Relaxed crystal structures

LaSbS3 (Pnma), relaxed in r2SCAN:
{"group": "Pnma", "cell": {"a": 11.656, "b": 3.964, "c": 10.849}, "sites": [["La", "4c", 0.6848, 0.75, 0.5086], ["Sb", "4c", 0.5368, 0.25, 0.1986], ["S", "4c", 0.6258, 0.75, 0.0571], ["S", "4c", 0.7193, 0.25, 0.3102], ["S", "4c", 0.4635, 0.75, 0.3696]]}

LaSbS3 (Pna21), relaxed in r2SCAN:
{"group": "Pna2_1", "cell": {"a": 11.664, "b": 10.798, "c": 4.077}, "sites": [["La", "4a", 0.1876, 0.0106, 0], ["Sb", "4a", 0.0358, 0.7027, 0.3976], ["S", "4a", 0.0358, 0.127, 0.5053], ["S", "4a", 0.1299, 0.5551, 0.0144], ["S", "4a", 0.2183, 0.8119, 0.4875]]}

LaSbN2 (Cc), relaxed in r2SCAN:
{"group": "Cc", "cell": {"a": 7.723, "b": 7.451, "c": 6.242, "beta": 125.93}, "sites": [["La", "4a", 0, 0.1313, 0.25], ["Sb", "4a", 0.0192, 0.5973, 0.3222], ["N", "4a", 0.2139, 0.4546, 0.2538], ["N", "4a", 0.7855, 0.4128, 0.191]]}

La3SbS6 (P63), relaxed in r2SCAN:
{"group": "P6_3", "cell": {"a": 10.687, "c": 5.631}, "sites": [["La", "6c", 0.0969, 0.333, 0.25], ["Sb", "2b", "1/3", "2/3", 0.676], ["S", "6c", 0.2626, 0.1796, 0.2538], ["S", "6c", 0.1158, 0.599, 0.4433]]}

La2SbS5 (Aea2), relaxed in r2SCAN:
{"group": "Aea2", "cell": {"a": 11.122, "b": 11.542, "c": 13.548}, "sites": [["La", "8b", 0.0053, 0.1779, 0.992], ["La", "8b", 0.6713, -0.0035, -0.0009], ["Sb", "8b", 0.7176, 0.8344, 0.2263], ["S", "8b", -0.0002, 0.0902, 0.3562], ["S", "8b", 0.8596, 0.9666, 0.1357], ["S", "8b", 0.6479, -0.0252, 0.3533], ["S", "8b", 0.5217, 0.8528, 0.1378], ["S", "8b", 0.7491, 0.7329, -0.0067]]}

LaSbI6 (P1), relaxed in r2SCAN:
{"group": "P1", "cell": {"a": 4.387, "b": 7.512, "c": 11.056, "alpha": 91.97, "beta": 90.97, "gamma": 72.55}, "sites": [["La", "1a", 0.755, 0.49, 0.25], ["Sb", "1a", 0.0862, 0.4357, 0.7921], ["I", "1a", 0.4312, 0.1616, 0.2678], ["I", "1a", 0.1401, 0.6851, 0.0768], ["I", "1a", 0.1639, 0.6779, 0.4305], ["I", "1a", 0.5777, 0.7548, 0.7635], ["I", "1a", 0.9046, 0.2278, 0.6056], ["I", "1a", 0.854, 0.2378, 0.965]]}

LaSbS3 (R3c), relaxed in HSEsol:
{"group": "R3c", "cell": {"a": 21.452, "c": 7.205}, "sites": [["La", "18b", 0.0493, 0.2818, 0.2028], ["Sb", "18b", 0.1777, 0.1735, 0.1611], ["S", "18b", 0.1593, 0.4174, 0.0643], ["S", "18b", 0.1219, 0.2283, 0.9784], ["S", "18b", 0.3992, 0.0525, 0.1646]]}

LaSb3S6 (P21/c), relaxed in HSEsol:
{"group": "P2_1/c", "cell": {"a": 7.883, "b": 10.778, "c": 11.409, "beta": 89}, "sites": [["La", "4e", 0.3734, 0.5135, 0.6839], ["Sb", "4e", 0.8679, 0.4614, 0.6556], ["Sb", "4e", 0.1469, 0.2034, 0.529], ["Sb", "4e", 0.633, 0.1737, 0.529], ["S", "4e", 0.3858, 0.0637, 0.6253], ["S", "4e", 0.8574, 0.0555, 0.6217], ["S", "4e", 0.1159, 0.3153, 0.715], ["S", "4e", 0.6254, 0.3103, 0.7091], ["S", "4e", 0.362, 0.3755, 0.4626], ["S", "4e", 0.8884, 0.3685, 0.4595]]}

LaSb3S6 (P21/c), relaxed in r2SCAN:
{"group": "P2_1/c", "cell": {"a": 8.012, "b": 10.983, "c": 11.674, "beta": 89}, "sites": [["La", "4e", 0.3732, 0.5138, 0.6831], ["Sb", "4e", 0.8684, 0.4609, 0.6516], ["Sb", "4e", 0.155, 0.2061, 0.5308], ["Sb", "4e", 0.6356, 0.1734, 0.5324], ["S", "4e", 0.3868, 0.0665, 0.6257], ["S", "4e", 0.8521, 0.0548, 0.624], ["S", "4e", 0.1173, 0.317, 0.7121], ["S", "4e", 0.6262, 0.3131, 0.7073], ["S", "4e", 0.3631, 0.3758, 0.463], ["S", "4e", 0.8874, 0.3686, 0.4587]]}
